Relaxed point defects in OsMg15Br6Cl26 (C2/m)

Each is one defect in a periodic cell, named by the atoms that it adds and removes. Nearby atoms may have rearranged, and its site needn't be the most stable one. Unless it was free, the lattice is the bulk crystal's, which may come from another functional.

Mg in place of one Br atom (Br11Cl52Mg31Os2, charge +3), loosely relaxed in r2SCAN+rVV10:
96
Lattice="-11.8342 0 0.0019 -5.9157 0 -12.6438 0 -14.5976 0" pbc="T T T"
Mg -11.845 -10.921 -12.613
Mg -11.846 -3.679 -12.616
Mg -14.777 -0.004 -12.602
Br -16.269 -12.74 -11.609
Cl -10.444 -12.744 -11.603
Cl -16.414 -9.099 -11.617
Br -10.356 -9.055 -11.627
Cl -16.413 -5.503 -11.617
Br -10.357 -5.543 -11.627
Br -16.268 -1.868 -11.61
Cl -10.441 -1.859 -11.6
Cl -13.192 -0.001 -10.653
Br -7.247 -0.004 -10.664
Cl -7.259 -10.952 -10.551
Br -13.324 -7.301 -10.598
Cl -7.289 -7.303 -10.564
Cl -7.257 -3.652 -10.551
Cl -13.185 -10.99 -10.525
Cl -13.183 -3.609 -10.526
Mg -11.785 -12.705 -9.451
Mg -5.933 -9.095 -9.478
Mg -5.933 -5.511 -9.479
Mg -11.784 -1.893 -9.45
Mg -11.82 -9.122 -9.426
Mg -11.82 -5.478 -9.426
Mg -5.936 -12.699 -9.33
Mg -5.935 -1.906 -9.329
Cl -10.469 0.001 -8.521
Cl -10.43 -10.938 -8.422
Cl -4.553 -10.923 -8.413
Cl -10.468 -7.3 -8.402
Cl -4.563 -7.303 -8.435
Cl -10.43 -3.661 -8.423
Cl -4.553 -3.683 -8.414
Cl -4.571 -0.003 -8.419
Cl -13.166 -12.791 -7.393
Cl -13.216 -9.13 -7.398
Cl -7.311 -9.132 -7.405
Cl -13.215 -5.468 -7.398
Cl -7.311 -5.471 -7.406
Cl -13.166 -1.808 -7.392
Cl -7.329 -12.778 -7.347
Cl -7.329 -1.827 -7.348
Mg -11.837 -10.904 -6.372
Mg -5.959 -7.302 -6.354
Mg -11.835 -3.694 -6.371
Mg -11.782 -0.001 -6.373
Mg -5.953 -10.918 -6.333
Mg -11.848 -7.299 -6.345
Mg -5.952 -3.688 -6.333
Mg -5.935 -0.004 -6.334
Cl -10.465 -12.756 -5.273
Cl -4.565 -12.78 -5.321
Cl -10.486 -9.122 -5.286
Cl -4.595 -9.133 -5.284
Cl -10.486 -5.477 -5.286
Cl -4.594 -5.471 -5.284
Cl -10.465 -1.842 -5.271
Cl -4.563 -1.825 -5.32
Cl -13.312 -10.846 -4.321
Cl -13.246 -7.299 -4.276
Cl -7.332 -7.303 -4.274
Cl -13.311 -3.754 -4.322
Cl -7.341 -10.992 -4.241
Cl -7.339 -3.612 -4.241
Cl -13.047 -0.001 -4.165
Cl -7.322 -0.004 -4.214
Mg -11.968 -12.537 -3.374
Mg -11.969 -2.062 -3.372
Mg -5.922 -12.776 -3.293
Mg -5.919 -1.829 -3.292
Mg -11.868 -9.066 -3.234
Mg -5.994 -9.147 -3.248
Mg -11.868 -5.532 -3.233
Mg -5.994 -5.459 -3.249
Cl -10.526 -10.961 -2.169
Cl -10.524 -3.638 -2.168
Cl -4.565 -0.002 -2.199
Cl -4.667 -11.034 -2.106
Cl -10.516 -7.3 -2.138
Br -4.502 -7.303 -2.082
Cl -4.665 -3.571 -2.107
Br -1.404 -12.851 -1.087
Cl -1.412 -9.099 -1.129
Cl -1.414 -5.503 -1.13
Br -1.399 -1.746 -1.082
Cl -7.373 -12.91 -1.021
Br -7.452 -9.09 -1.032
Br -7.452 -5.511 -1.034
Cl -7.374 -1.692 -1.021
Os -11.777 -0.001 -0.077
Mg -0.065 -10.782 -0.043
Os -5.951 -7.299 -0.018
Mg -0.039 -7.3 -0.029
Mg -0.065 -3.821 -0.045
Mg -5.615 -0.004 -0.03

Mg in place of one Br atom (Br11Cl52Mg31Os2, charge -1, atomic moments summing to 1.9 μB), loosely relaxed in r2SCAN+rVV10:
96
Lattice="-11.8342 0 0.0019 -5.9157 0 -12.6438 0 -14.5976 0" pbc="T T T"
Os -11.854 -7.312 -12.636
Mg -5.866 -11.138 -12.52
Os -17.269 -13.717 -12.144
Mg -15.021 -12.808 -11.597
Cl -10.476 -12.792 -11.581
Cl -16.376 -9.131 -11.57
Br -10.368 -9.097 -11.593
Cl -16.406 -5.49 -11.602
Br -10.363 -5.516 -11.615
Br -16.219 -1.847 -11.557
Cl -10.502 -1.831 -11.554
Cl -13.198 -14.556 -10.563
Cl -13.249 -11.068 -10.575
Br -13.327 -7.324 -10.561
Cl -7.255 -7.277 -10.524
Cl -7.294 -3.701 -10.498
Cl -13.184 -3.635 -10.493
Br -7.526 -0.044 -10.49
Cl -7.385 -10.783 -10.436
Mg -5.869 -12.756 -9.724
Mg -5.926 -9.117 -9.494
Mg -5.902 -5.457 -9.497
Mg -5.929 -1.787 -9.505
Mg -11.758 -12.803 -9.435
Mg -11.803 -9.089 -9.389
Mg -11.831 -5.451 -9.419
Mg -11.814 -1.878 -9.428
Cl -4.528 -10.924 -8.461
Cl -10.493 -10.946 -8.433
Cl -10.464 -7.28 -8.37
Cl -4.547 -7.293 -8.427
Cl -10.453 -3.661 -8.381
Cl -4.567 -3.665 -8.396
Cl -10.49 -0.035 -8.412
Cl -4.549 -0.045 -8.351
Cl -13.2 -12.775 -7.417
Cl -7.25 -12.755 -7.403
Cl -13.21 -9.13 -7.374
Cl -7.271 -9.111 -7.364
Cl -13.201 -5.477 -7.351
Cl -7.287 -5.486 -7.381
Cl -13.204 -1.836 -7.388
Cl -7.305 -1.85 -7.348
Mg -5.941 -14.595 -6.375
Mg -5.909 -10.977 -6.4
Mg -5.919 -7.296 -6.353
Mg -11.854 -10.954 -6.294
Mg -11.84 -7.294 -6.28
Mg -11.839 -3.65 -6.278
Mg -5.94 -3.641 -6.345
Mg -11.854 -0.009 -6.29
Cl -10.5 -12.759 -5.317
Cl -4.533 -12.777 -5.31
Cl -10.489 -9.116 -5.29
Cl -4.553 -9.139 -5.314
Cl -10.473 -5.485 -5.257
Cl -4.573 -5.471 -5.288
Cl -10.503 -1.836 -5.269
Cl -4.586 -1.834 -5.255
Cl -13.232 -14.595 -4.282
Cl -7.289 -10.984 -4.267
Cl -13.222 -10.922 -4.258
Cl -7.292 -7.312 -4.267
Cl -13.213 -3.688 -4.25
Cl -7.292 -14.582 -4.246
Cl -13.211 -7.307 -4.214
Cl -7.333 -3.645 -4.247
Mg -5.899 -12.789 -3.275
Mg -5.942 -9.159 -3.261
Mg -5.962 -5.452 -3.228
Mg -5.965 -1.829 -3.2
Mg -11.859 -12.764 -3.122
Mg -11.855 -9.135 -3.135
Mg -11.854 -5.471 -3.141
Mg -11.892 -1.799 -3.102
Br -10.313 -14.571 -2.15
Cl -4.594 -14.589 -2.157
Cl -4.589 -10.99 -2.175
Cl -10.468 -10.896 -2.209
Cl -10.474 -7.299 -2.135
Br -4.471 -7.315 -2.079
Cl -10.493 -3.682 -2.136
Cl -4.634 -3.643 -2.138
Br -1.618 -12.747 -1.121
Cl -1.351 -5.536 -1.052
Br -1.612 -1.926 -1.1
Cl -7.281 -1.785 -1.051
Cl -7.289 -12.797 -1.009
Br -7.403 -9.119 -1.044
Cl -1.315 -9.139 -1.029
Br -7.434 -5.533 -1.036
Mg -5.835 -10.984 -0.053
Mg -11.823 -7.331 -0.006
Mg -5.954 -3.615 -0.007
Mg -0.042 -3.605 -0.002
Mg -5.825 -0.042 -0.035

Mg in place of one Br atom (Br11Cl52Mg31Os2, charge +2, atomic moments summing to 0.7 μB), loosely relaxed in r2SCAN+rVV10:
96
Lattice="-11.8342 0 0.0019 -5.9157 0 -12.6438 0 -14.5976 0" pbc="T T T"
Mg -11.837 -10.903 -12.617
Mg -11.837 -3.7 -12.618
Br -16.253 -12.731 -11.59
Cl -10.462 -12.74 -11.603
Cl -16.411 -9.094 -11.606
Br -10.34 -9.065 -11.612
Cl -16.411 -5.508 -11.606
Br -10.338 -5.536 -11.611
Br -16.253 -1.871 -11.59
Cl -10.463 -1.861 -11.603
Cl -13.235 -0.002 -10.728
Br -13.338 -7.302 -10.574
Cl -7.29 -7.301 -10.558
Br -7.33 -0.002 -10.609
Cl -13.197 -10.978 -10.532
Cl -7.272 -10.934 -10.55
Cl -7.272 -3.669 -10.549
Cl -13.196 -3.623 -10.532
Mg -11.833 -12.724 -9.473
Mg -5.939 -9.103 -9.48
Mg -5.939 -5.5 -9.48
Mg -11.833 -1.876 -9.473
Mg -5.976 -12.734 -9.371
Mg -11.827 -9.12 -9.431
Mg -11.827 -5.481 -9.431
Mg -5.976 -1.869 -9.371
Cl -10.513 -0.001 -8.522
Cl -10.459 -10.958 -8.424
Cl -4.576 -10.938 -8.423
Cl -10.474 -7.3 -8.386
Cl -4.572 -7.301 -8.431
Cl -4.576 -3.665 -8.423
Cl -10.459 -3.643 -8.425
Cl -4.581 -0.002 -8.415
Cl -13.19 -12.789 -7.387
Cl -13.217 -9.134 -7.38
Cl -7.315 -9.128 -7.401
Cl -13.217 -5.466 -7.38
Cl -7.315 -5.474 -7.402
Cl -13.19 -1.812 -7.387
Cl -7.334 -12.771 -7.337
Cl -7.334 -1.832 -7.337
Mg -11.84 -10.923 -6.355
Mg -5.959 -7.301 -6.35
Mg -11.839 -3.678 -6.355
Mg -11.806 -0.002 -6.364
Mg -5.953 -10.925 -6.339
Mg -11.852 -7.3 -6.334
Mg -5.953 -3.678 -6.339
Mg -5.938 -0.003 -6.344
Cl -10.463 -12.771 -5.264
Cl -4.562 -12.78 -5.319
Cl -10.484 -9.125 -5.283
Cl -4.591 -9.134 -5.295
Cl -10.483 -5.475 -5.283
Cl -4.591 -5.469 -5.294
Cl -10.463 -1.83 -5.264
Cl -4.562 -1.823 -5.319
Cl -13.263 -10.887 -4.285
Cl -13.237 -7.3 -4.259
Cl -7.328 -7.301 -4.277
Cl -13.262 -3.713 -4.285
Cl -7.325 -10.985 -4.242
Cl -7.324 -3.618 -4.242
Cl -13.056 -0.002 -4.166
Cl -7.317 -0.003 -4.221
Mg -5.911 -12.776 -3.283
Mg -11.905 -12.603 -3.287
Mg -11.904 -1.997 -3.287
Mg -5.911 -1.827 -3.282
Mg -11.856 -9.082 -3.218
Mg -5.978 -9.135 -3.237
Mg -11.856 -5.518 -3.218
Mg -5.977 -5.468 -3.236
Cl -10.488 -10.943 -2.158
Cl -10.488 -3.658 -2.158
Cl -4.561 -0.002 -2.183
Cl -4.65 -11.023 -2.111
Cl -10.507 -7.301 -2.133
Br -4.48 -7.302 -2.09
Cl -4.649 -3.58 -2.111
Cl -7.36 -12.89 -1.072
Br -1.389 -12.848 -1.069
Cl -1.391 -9.108 -1.114
Cl -1.39 -5.493 -1.114
Br -1.389 -1.754 -1.069
Cl -7.359 -1.712 -1.072
Br -7.45 -9.093 -1.045
Br -7.451 -5.509 -1.046
Mg -8.989 -0.002 -0.276
Os -11.655 -0.003 -0.157
Mg -0.036 -10.817 -0.03
Os -5.946 -7.299 -0.002
Mg -0.034 -7.301 -0.023
Mg -0.036 -3.784 -0.03
Mg -5.655 -0.002 -0.02

Mg in place of one Br atom (Br11Cl52Mg31Os2, charge -2, atomic moments summing to 1 μB), relaxed in r2SCAN+rVV10:
96
Lattice="-11.8342 0 0.0019 -5.9157 0 -12.6438 0 -14.5976 0" pbc="T T T"
Mg -5.884 -11.151 -12.492
Os -17.191 -13.597 -12.079
Cl -10.453 -12.792 -11.584
Br -10.353 -9.087 -11.6
Cl -16.416 -5.495 -11.607
Br -10.365 -5.502 -11.615
Br -16.234 -1.866 -11.601
Cl -10.49 -1.846 -11.577
Mg -15.076 -12.623 -11.498
Cl -16.393 -9.087 -11.542
Cl -13.183 -11.043 -10.557
Br -13.318 -7.326 -10.557
Cl -13.135 -14.584 -10.538
Cl -7.274 -7.251 -10.514
Cl -7.301 -3.699 -10.497
Cl -13.183 -3.637 -10.492
Br -7.56 -0.074 -10.523
Cl -7.451 -10.721 -10.388
Mg -5.881 -12.74 -9.748
Mg -5.915 -1.727 -9.552
Mg -5.952 -9.103 -9.481
Mg -5.91 -5.437 -9.503
Mg -11.722 -12.826 -9.434
Mg -11.784 -9.101 -9.397
Mg -11.827 -5.45 -9.434
Mg -11.793 -1.862 -9.445
Cl -10.477 -10.954 -8.417
Cl -4.539 -10.874 -8.426
Cl -10.459 -7.283 -8.379
Cl -4.566 -7.273 -8.418
Cl -10.447 -3.663 -8.389
Cl -4.576 -3.659 -8.404
Cl -10.451 -0.044 -8.386
Cl -4.533 -0.086 -8.301
Cl -13.184 -12.787 -7.426
Cl -7.243 -12.755 -7.409
Cl -13.204 -9.14 -7.381
Cl -13.198 -5.483 -7.363
Cl -7.297 -5.477 -7.374
Cl -13.187 -1.841 -7.396
Cl -7.311 -1.847 -7.352
Cl -7.289 -9.094 -7.333
Mg -5.913 -10.972 -6.395
Mg -5.948 -3.628 -6.358
Mg -5.943 -0.004 -6.376
Mg -11.851 -10.973 -6.286
Mg -11.845 -7.304 -6.293
Mg -5.931 -7.288 -6.345
Mg -11.833 -3.654 -6.291
Mg -11.839 -0.017 -6.283
Cl -10.499 -12.772 -5.307
Cl -4.534 -12.775 -5.304
Cl -10.492 -9.116 -5.307
Cl -4.56 -9.124 -5.302
Cl -10.477 -5.5 -5.268
Cl -4.588 -5.464 -5.285
Cl -10.495 -1.857 -5.277
Cl -4.592 -1.847 -5.243
Cl -7.287 -14.58 -4.25
Cl -7.277 -10.987 -4.267
Cl -13.229 -10.936 -4.268
Cl -7.303 -7.31 -4.255
Cl -13.216 -3.708 -4.275
Cl -7.346 -3.643 -4.251
Cl -13.233 -0.012 -4.301
Cl -13.217 -7.321 -4.225
Mg -5.879 -12.793 -3.252
Mg -5.943 -9.161 -3.247
Mg -5.982 -5.451 -3.223
Mg -5.976 -1.829 -3.196
Mg -11.847 -12.785 -3.054
Mg -11.862 -9.157 -3.143
Mg -11.863 -5.483 -3.146
Mg -11.904 -1.802 -3.101
Cl -10.455 -10.887 -2.278
Cl -4.549 -10.968 -2.195
Cl -4.583 -0.023 -2.161
Cl -10.487 -7.311 -2.142
Br -4.472 -7.306 -2.088
Cl -10.506 -3.708 -2.15
Cl -4.652 -3.655 -2.144
Br -10.328 -0.027 -2.148
Cl -7.221 -12.793 -1.055
Br -1.655 -12.803 -1.139
Cl -1.359 -5.56 -1.059
Br -1.655 -1.99 -1.14
Cl -7.287 -1.788 -1.052
Cl -1.313 -9.16 -1.027
Br -7.41 -9.147 -1.042
Br -7.448 -5.533 -1.027
Mg -5.8 -10.991 -0.075
Os -5.939 -7.319 -0.002
Mg 0.001 -7.337 -0.001
Mg -5.963 -3.615 -0.007
Mg -0.055 -3.599 -0.003
Mg -5.83 -0.039 -0.032

Os in place of one Cl atom (Br12Cl51Mg30Os3, charge +1), loosely relaxed in r2SCAN+rVV10:
96
Lattice="-11.8342 0 0.0019 -5.9157 0 -12.6438 0 -14.5976 0" pbc="T T T"
Mg -11.836 -11.004 -12.621
Mg -5.936 -10.824 -12.575
Mg -5.962 -7.298 -12.641
Mg -5.937 -3.773 -12.576
Mg -11.836 -3.596 -12.62
Br -16.48 -12.907 -11.715
Br -16.479 -1.69 -11.715
Cl -10.372 -12.757 -11.582
Cl -16.404 -9.097 -11.558
Br -10.368 -9.075 -11.606
Cl -16.405 -5.499 -11.557
Br -10.366 -5.525 -11.605
Cl -10.374 -1.838 -11.584
Br -7.487 -14.596 -10.576
Br -13.334 -7.299 -10.574
Cl -13.179 -10.988 -10.517
Cl -7.302 -10.936 -10.507
Cl -7.291 -7.298 -10.534
Cl -7.302 -3.664 -10.507
Cl -13.18 -3.609 -10.516
Cl -13.151 -0.001 -10.469
Mg -11.825 -12.829 -9.534
Mg -5.942 -9.104 -9.471
Mg -5.942 -5.493 -9.469
Mg -11.824 -1.77 -9.533
Mg -5.94 -12.772 -9.396
Mg -11.836 -9.149 -9.439
Mg -11.836 -5.448 -9.439
Mg -5.941 -1.825 -9.397
Cl -10.354 0 -8.465
Cl -10.448 -10.966 -8.437
Cl -4.588 -10.932 -8.375
Cl -10.483 -7.299 -8.378
Cl -4.582 -7.3 -8.413
Cl -4.589 -3.663 -8.374
Cl -10.446 -3.633 -8.436
Cl -4.533 -0.001 -8.349
Cl -13.143 -12.782 -7.388
Cl -13.203 -9.132 -7.359
Cl -7.369 -9.071 -7.409
Cl -13.204 -5.466 -7.36
Cl -7.371 -5.526 -7.409
Cl -13.143 -1.815 -7.388
Cl -7.137 -12.808 -7.197
Cl -7.134 -1.789 -7.196
Mg -11.699 0 -6.463
Mg -11.809 -10.94 -6.37
Mg -6.057 -10.792 -6.354
Mg -6.058 -3.807 -6.353
Mg -11.809 -3.658 -6.372
Mg -11.841 -7.299 -6.321
Mg -5.94 -7.298 -6.322
Mg -5.708 -14.596 -6.13
Cl -10.431 -12.744 -5.304
Cl -4.579 -9.146 -5.313
Cl -4.577 -5.451 -5.312
Cl -10.432 -1.854 -5.304
Cl -10.487 -9.119 -5.238
Cl -10.487 -5.478 -5.238
Cl -4.181 -13.037 -4.755
Cl -4.183 -1.563 -4.76
Cl -13.108 0 -4.404
Cl -13.23 -10.915 -4.294
Cl -7.281 -7.299 -4.257
Cl -13.229 -3.682 -4.294
Cl -7.192 -11.053 -4.215
Cl -13.249 -7.299 -4.231
Cl -7.192 -3.545 -4.216
Cl -7.203 0 -4.173
Mg -11.874 -12.712 -3.305
Mg -11.875 -1.885 -3.305
Mg -5.945 -9.158 -3.178
Mg -11.901 -9.109 -3.186
Mg -11.901 -5.49 -3.185
Mg -5.945 -5.439 -3.177
Mg -5.811 -12.875 -2.979
Mg -5.811 -1.724 -2.981
Os -3.477 -0.005 -2.897
Cl -10.625 -10.972 -2.077
Cl -4.558 -10.888 -2.076
Cl -10.555 -7.3 -2.1
Br -4.466 -7.299 -2.085
Cl -4.558 -3.709 -2.075
Cl -10.625 -3.625 -2.078
Br -10.519 0.001 -2.114
Br -1.943 -12.976 -1.357
Br -1.942 -1.621 -1.355
Cl -7.13 -12.898 -0.986
Br -7.445 -9.095 -1.031
Cl -1.41 -9.135 -1.037
Br -7.446 -5.504 -1.032
Cl -1.411 -5.463 -1.036
Cl -7.126 -1.699 -0.985
Mg -5.132 -14.595 -0.508
Os -0.334 -0.001 -0.182
Os -5.939 -7.299 0

Os in place of one Cl atom (Br12Cl51Mg30Os3, charge -1, atomic moments summing to 1.8 μB), loosely relaxed in r2SCAN+rVV10:
96
Lattice="-11.8342 0 0.0019 -5.9157 0 -12.6438 0 -14.5976 0" pbc="T T T"
Mg -5.936 -10.907 -12.61
Os -11.858 -7.305 -12.619
Mg -5.927 -7.292 -12.616
Mg -5.932 -3.673 -12.609
Br -16.259 -12.817 -11.683
Br -16.262 -1.76 -11.671
Cl -10.544 -12.809 -11.554
Cl -16.4 -9.096 -11.583
Br -10.372 -9.103 -11.598
Cl -16.402 -5.49 -11.579
Br -10.376 -5.502 -11.598
Cl -10.546 -1.796 -11.554
Br -7.482 -14.594 -10.668
Br -13.339 -7.298 -10.552
Cl -13.214 -10.967 -10.488
Cl -7.231 -10.953 -10.496
Cl -7.268 -7.298 -10.509
Cl -13.221 -3.63 -10.489
Cl -7.231 -3.639 -10.494
Cl -13.257 -0.001 -10.46
Mg -5.826 -12.908 -9.359
Mg -11.869 -12.765 -9.438
Mg -11.851 -9.146 -9.417
Mg -5.92 -9.145 -9.448
Mg -5.923 -5.46 -9.444
Mg -11.854 -5.445 -9.416
Mg -11.872 -1.831 -9.437
Mg -5.846 -1.701 -9.351
Os -15.692 -0.014 -9.033
Cl -10.512 -14.594 -8.411
Cl -10.487 -10.957 -8.392
Cl -4.512 -10.841 -8.394
Cl -10.498 -7.293 -8.375
Cl -4.57 -7.305 -8.413
Cl -4.517 -3.771 -8.39
Cl -10.489 -3.634 -8.393
Cl -13.226 -12.755 -7.351
Cl -7.296 -9.126 -7.357
Cl -7.301 -5.487 -7.354
Cl -7.213 -12.799 -7.323
Cl -13.213 -9.118 -7.33
Cl -13.215 -5.469 -7.328
Cl -13.228 -1.832 -7.349
Cl -7.228 -1.817 -7.319
Mg -5.257 -0.01 -6.809
Mg -5.89 -10.996 -6.351
Mg -5.899 -3.618 -6.35
Mg -11.859 -14.59 -6.317
Mg -11.851 -10.936 -6.297
Mg -11.845 -7.291 -6.289
Mg -5.941 -7.307 -6.327
Mg -11.853 -3.645 -6.297
Cl -10.494 -12.753 -5.282
Cl -4.56 -9.127 -5.277
Cl -4.565 -5.486 -5.277
Cl -10.495 -1.828 -5.28
Cl -4.481 -12.748 -5.236
Cl -10.488 -9.11 -5.246
Cl -10.489 -5.471 -5.247
Cl -4.486 -1.871 -5.234
Cl -7.287 -10.977 -4.251
Cl -13.207 -14.588 -4.247
Cl -13.219 -10.907 -4.217
Cl -13.218 -7.29 -4.2
Cl -7.294 -7.308 -4.236
Cl -13.218 -3.671 -4.216
Cl -7.291 -3.64 -4.248
Cl -7.291 -0.008 -4.162
Mg -5.947 -12.843 -3.23
Mg -11.855 -12.737 -3.191
Mg -5.938 -9.178 -3.224
Mg -5.941 -5.439 -3.223
Mg -11.855 -1.839 -3.189
Mg -5.949 -1.773 -3.229
Mg -11.855 -9.104 -3.145
Mg -11.854 -5.473 -3.144
Br -10.349 -14.587 -2.114
Cl -4.606 -10.996 -2.117
Cl -10.502 -10.9 -2.125
Cl -10.499 -7.289 -2.101
Br -4.476 -7.305 -2.055
Cl -10.5 -3.679 -2.121
Cl -4.609 -3.617 -2.116
Cl -4.565 -0.008 -2.09
Cl -7.298 -12.799 -1.052
Cl -7.3 -1.809 -1.053
Br -1.53 -12.778 -1.047
Br -7.416 -9.09 -1.031
Cl -1.371 -9.092 -1.043
Br -7.417 -5.52 -1.03
Cl -1.37 -5.488 -1.04
Br -1.529 -1.805 -1.044
Os -11.857 -14.59 -0.065
Mg -5.953 -11.016 0.002
Mg -5.957 -3.592 0.002
Mg -5.95 -0.005 -0.037

Os in place of one Cl atom (Br12Cl51Mg30Os3, charge -3), loosely relaxed in r2SCAN+rVV10:
96
Lattice="-11.8342 0 0.0019 -5.9157 0 -12.6438 0 -14.5976 0" pbc="T T T"
Mg -11.897 -11.03 -12.615
Mg -5.996 -10.892 -12.582
Mg -5.968 -7.299 -12.64
Mg -5.994 -3.706 -12.581
Mg -11.9 -3.565 -12.612
Br -16.179 -12.722 -11.851
Br -16.178 -1.872 -11.85
Cl -16.423 -9.062 -11.633
Br -10.418 -9.087 -11.59
Cl -16.421 -5.536 -11.633
Br -10.421 -5.51 -11.59
Cl -10.649 -12.799 -11.475
Cl -10.662 -1.794 -11.469
Cl -13.469 -14.58 -10.838
Cl -13.324 -10.886 -10.559
Cl -7.305 -10.842 -10.557
Br -13.351 -7.298 -10.559
Cl -7.305 -3.755 -10.556
Cl -13.331 -3.711 -10.558
Cl -7.329 -7.3 -10.542
Br -6.897 0 -10.43
Mg -6.002 -9.15 -9.501
Mg -6.003 -5.448 -9.502
Mg -12.415 -12.88 -9.407
Mg -11.88 -9.172 -9.402
Mg -11.882 -5.422 -9.4
Mg -12.458 -1.706 -9.4
Mg -4.77 -13.044 -9.202
Mg -4.766 -1.561 -9.199
Cl -4.645 -7.3 -8.457
Cl -10.61 -10.998 -8.426
Cl -4.405 -10.643 -8.437
Cl -10.481 -7.298 -8.408
Cl -4.404 -3.96 -8.433
Cl -10.617 -3.596 -8.424
Os -14.728 -0.004 -8.376
Cl -10.982 -0.004 -8.369
Cl -6.713 -12.879 -7.411
Cl -6.716 -1.722 -7.411
Cl -13.524 -12.351 -7.305
Cl -7.297 -9.158 -7.346
Cl -13.221 -9.032 -7.314
Cl -13.222 -5.567 -7.312
Cl -7.296 -5.442 -7.346
Cl -13.532 -2.249 -7.282
Mg -12.789 0 -6.477
Mg -4.63 -0.004 -6.531
Mg -5.771 -10.99 -6.367
Mg -5.973 -7.3 -6.363
Mg -5.773 -3.609 -6.366
Mg -11.867 -10.911 -6.307
Mg -11.801 -7.299 -6.311
Mg -11.866 -3.688 -6.304
Cl -10.735 -12.821 -5.356
Cl -10.731 -1.778 -5.353
Cl -10.47 -9.111 -5.26
Cl -4.558 -9.069 -5.269
Cl -10.47 -5.489 -5.259
Cl -4.56 -5.529 -5.269
Cl -4.345 -12.571 -5.011
Cl -4.346 -2.028 -5.007
Cl -7.264 -10.964 -4.288
Cl -7.31 -7.299 -4.252
Cl -7.266 -3.635 -4.287
Cl -13.267 -10.838 -4.185
Cl -13.2 -7.299 -4.216
Cl -13.265 -3.762 -4.181
Cl -7.157 0 -4.225
Cl -13.402 0 -4.098
Mg -5.924 -12.812 -3.193
Mg -11.929 -12.741 -3.233
Mg -5.957 -9.175 -3.223
Mg -11.857 -9.113 -3.16
Mg -11.856 -5.485 -3.158
Mg -5.957 -5.422 -3.222
Mg -11.928 -1.857 -3.232
Mg -5.926 -1.786 -3.191
Cl -10.538 -10.905 -2.173
Cl -10.538 -3.693 -2.171
Br -10.378 0.001 -2.249
Cl -4.608 -10.938 -2.053
Cl -10.507 -7.3 -2.131
Br -4.494 -7.299 -2.062
Cl -4.61 -3.658 -2.051
Cl -4.548 0 -2.035
Cl -7.298 -12.773 -1.133
Br -7.456 -9.089 -1.05
Cl -1.4 -9.079 -1.077
Br -7.459 -5.505 -1.051
Cl -1.399 -5.519 -1.076
Cl -7.301 -1.821 -1.131
Br -1.496 -12.814 -0.995
Br -1.494 -1.784 -0.993
Os -11.741 0.001 -0.062
Mg -5.941 -14.596 -0.021
Os -5.977 -7.298 -0.001

Os in place of one Cl atom (Br12Cl51Mg30Os3, charge -2, atomic moments summing to 1 μB), loosely relaxed in r2SCAN+rVV10:
96
Lattice="-11.8342 0 0.0019 -5.9157 0 -12.6438 0 -14.5976 0" pbc="T T T"
Mg -11.86 -11 -12.639
Mg -5.953 -10.923 -12.572
Os -11.873 -7.299 -12.641
Mg -5.952 -7.311 -12.64
Mg -5.981 -3.71 -12.588
Br -16.196 -1.859 -11.787
Br -16.2 -12.792 -11.708
Cl -16.404 -9.084 -11.619
Br -10.377 -9.081 -11.602
Cl -16.407 -5.537 -11.629
Br -10.376 -5.518 -11.605
Cl -10.527 -12.798 -11.529
Cl -10.529 -1.803 -11.524
Cl -13.231 -10.929 -10.553
Br -13.341 -7.301 -10.565
Cl -7.292 -3.753 -10.56
Cl -13.233 -3.672 -10.561
Cl -13.265 -0.009 -10.602
Cl -7.274 -10.885 -10.534
Cl -7.308 -7.311 -10.541
Br -7.053 -0.036 -10.465
Mg -11.961 -12.767 -9.473
Mg -5.984 -9.149 -9.492
Mg -5.98 -5.449 -9.505
Mg -11.973 -1.84 -9.47
Mg -11.845 -9.146 -9.425
Mg -11.851 -5.451 -9.429
Mg -4.969 -1.522 -9.183
Mg -5.267 -13.051 -9.13
Os -15.045 -14.423 -8.363
Cl -10.519 -10.961 -8.409
Cl -4.467 -10.728 -8.417
Cl -10.478 -7.295 -8.393
Cl -4.622 -7.299 -8.45
Cl -4.425 -3.887 -8.433
Cl -10.535 -3.632 -8.406
Cl -10.831 -0.001 -8.305
Cl -13.415 -12.468 -7.48
Cl -13.433 -2.115 -7.476
Cl -7.294 -5.443 -7.359
Cl -6.883 -1.746 -7.373
Cl -7.011 -12.806 -7.339
Cl -13.214 -9.069 -7.346
Cl -7.309 -9.133 -7.349
Cl -13.221 -5.534 -7.348
Mg -4.963 -14.589 -6.535
Mg -12.684 -0.007 -6.472
Mg -5.972 -7.293 -6.361
Mg -5.819 -3.61 -6.364
Mg -5.849 -10.976 -6.343
Mg -11.877 -10.907 -6.301
Mg -11.826 -7.3 -6.304
Mg -11.908 -3.683 -6.305
Cl -10.75 -12.824 -5.354
Cl -10.757 -1.777 -5.357
Cl -10.49 -9.12 -5.258
Cl -4.576 -9.08 -5.275
Cl -10.504 -5.477 -5.267
Cl -4.564 -5.511 -5.282
Cl -4.417 -12.589 -5.054
Cl -4.38 -1.989 -5.071
Cl -7.316 -7.291 -4.253
Cl -7.271 -3.626 -4.264
Cl -13.43 -14.594 -4.152
Cl -7.295 -10.956 -4.242
Cl -13.285 -10.862 -4.214
Cl -13.224 -7.307 -4.224
Cl -13.298 -3.744 -4.218
Cl -7.175 0 -4.211
Mg -5.939 -12.805 -3.178
Mg -11.95 -12.749 -3.223
Mg -5.961 -9.158 -3.225
Mg -11.871 -9.124 -3.153
Mg -11.878 -5.489 -3.162
Mg -5.954 -5.431 -3.234
Mg -11.953 -1.858 -3.23
Mg -5.918 -1.785 -3.191
Cl -10.545 -10.932 -2.159
Cl -10.555 -3.685 -2.18
Br -10.407 -0.006 -2.209
Cl -4.602 -10.945 -2.07
Cl -10.513 -7.307 -2.136
Br -4.482 -7.298 -2.068
Cl -4.592 -3.649 -2.082
Cl -4.543 -14.592 -2.047
Cl -7.285 -12.791 -1.062
Cl -1.387 -9.105 -1.064
Cl -1.395 -5.523 -1.076
Cl -7.274 -1.812 -1.077
Br -1.502 -12.817 -0.985
Br -7.443 -9.084 -1.044
Br -7.437 -5.509 -1.05
Br -1.504 -1.786 -1
Mg -5.937 -3.597 -0.002
Os -11.774 -0.006 -0.041
Mg -5.92 -0.004 -0.019
